Relaxed crystal structures

Hf4PdCu (P4/mmm), relaxed in r2SCAN+rVV10:
{"group": "P4/mmm", "cell": {"a": 3.191, "c": 10.989}, "sites": [["Cu", "1a", 0, 0, 0], ["Pd", "1d", 0.5, 0.5, 0.5], ["Hf", "2h", 0.5, 0.5, 0.1546], ["Hf", "2g", 0, 0, 0.3401]]}

Ta8PdCu (R-3m), relaxed in r2SCAN+rVV10:
{"group": "R-3m", "cell": {"a": 4.583, "c": 28.071}, "sites": [["Cu", "3a", 0, 0, 0], ["Pd", "3b", 0, 0, 0.5], ["Ta", "6c", 0, 0, 0.0976], ["Ta", "6c", 0, 0, 0.1994], ["Ta", "6c", 0, 0, 0.3016], ["Ta", "6c", 0, 0, 0.4011]]}

Ta8PdCu (P4/m), no spin, relaxed in r2SCAN+rVV10:
{"group": "P4/m", "cell": {"a": 7.132, "c": 3.355}, "sites": [["Cu", "1a", 0, 0, 0], ["Pd", "1d", 0.5, 0.5, 0.5], ["Ta", "4j", 0.4029, 0.1974, 0], ["Ta", "4k", 0.0936, 0.2966, 0.5]]}

PdCuBe4 (F-43m), relaxed in r2SCAN+rVV10:
{"group": "F-43m", "cell": {"a": 6.072}, "sites": [["Cu", "4a", 0, 0, 0], ["Pd", "4c", 0.25, 0.25, 0.25], ["Be", "16e", 0.6254, 0.6254, 0.6254]]}

Sc2PdCu (Fm-3m), relaxed in r2SCAN+rVV10:
{"group": "Fm-3m", "cell": {"a": 6.515}, "sites": [["Cu", "4a", 0, 0, 0], ["Pd", "4b", 0.5, 0.5, 0.5], ["Sc", "8c", 0.25, 0.25, 0.25]]}

Sc8Cu7 (Pm-3m), no spin, relaxed in r2SCAN+rVV10:
{"group": "Pm-3m", "cell": {"a": 6.421}, "sites": [["Sc", "8g", 0.246, 0.246, 0.246], ["Cu", "1b", 0.5, 0.5, 0.5], ["Cu", "3c", 0, 0.5, 0.5], ["Cu", "3d", 0.5, 0, 0]]}

ScCu (Pm-3m), no spin, relaxed in r2SCAN+rVV10:
{"group": "Pm-3m", "cell": {"a": 3.226}, "sites": [["Sc", "1a", 0, 0, 0], ["Cu", "1b", 0.5, 0.5, 0.5]]}

Ni8PdCu (P4/m), relaxed in r2SCAN+rVV10:
{"group": "P4/m", "cell": {"a": 5.576, "c": 3.524}, "sites": [["Cu", "1a", 0, 0, 0], ["Pd", "1d", 0.5, 0.5, 0.5], ["Ni", "4j", 0.1901, 0.3983, 0], ["Ni", "4k", 0.7011, 0.9055, 0.5]]}

PdCu2Be6 (I41/amd), relaxed in r2SCAN+rVV10:
{"group": "I4_1/amd", "origin": 2, "cell": {"a": 4.264, "c": 18.122}, "sites": [["Pd", "4a", 0, 0.75, 0.125], ["Cu", "8e", 0, 0.25, 0.5384], ["Be", "8c", 0, 0, 0], ["Be", "16h", 0, -0.0003, 0.3335]]}

Pd4Be19 (P-43m), no spin, relaxed in r2SCAN+rVV10:
{"group": "P-43m", "cell": {"a": 5.976}, "sites": [["Be", "3c", 0, 0.5, 0.5], ["Pd", "4e", 0.2525, 0.2525, 0.2525], ["Be", "4e", 0.6253, 0.6253, 0.6253], ["Be", "12i", 0.1253, 0.1253, 0.6249]]}

PdCu2Be6 (Imma), relaxed in r2SCAN+rVV10:
{"group": "Imma", "cell": {"a": 12.786, "b": 4.286, "c": 6.037}, "sites": [["Pd", "4e", 0, 0.25, 0.8606], ["Cu", "8i", 0.3286, 0.25, 0.8818], ["Be", "4b", 0, 0, 0.5], ["Be", "8f", 0.1665, 0, 0], ["Be", "4c", 0.25, 0.25, 0.25], ["Be", "8i", 0.083, 0.25, 0.2493]]}

PdCu2Be3 (P-3m1), relaxed in r2SCAN+rVV10:
{"group": "P-3m1", "cell": {"a": 3.841, "c": 4.744}, "sites": [["Pd", "1a", 0, 0, 0], ["Cu", "2d", "1/3", "2/3", 0.3372], ["Be", "1b", 0, 0, 0.5], ["Be", "2d", "1/3", "2/3", 0.8233]]}

PdCu2Be6 (R-3m), relaxed in r2SCAN+rVV10:
{"group": "R-3m", "cell": {"a": 4.287, "c": 31.079}, "sites": [["Pd", "6c", 0, 0, 0.2373], ["Cu", "6c", 0, 0, 0.3226], ["Cu", "6c", 0, 0, 0.459], ["Be", "3a", 0, 0, 0], ["Be", "6c", 0, 0, 0.1112], ["Be", "9d", 0.5, 0, 0.5], ["Be", "18h", 0.1686, 0.8314, 0.0555]]}

PdCu2Be6 (I4/mmm), relaxed in r2SCAN+rVV10:
{"group": "I4/mmm", "cell": {"a": 2.721, "c": 22.888}, "sites": [["Pd", "2a", 0, 0, 0], ["Cu", "4e", 0, 0, 0.3316], ["Be", "4e", 0, 0, 0.113], ["Be", "4e", 0, 0, 0.2246], ["Be", "4e", 0, 0, 0.4379]]}
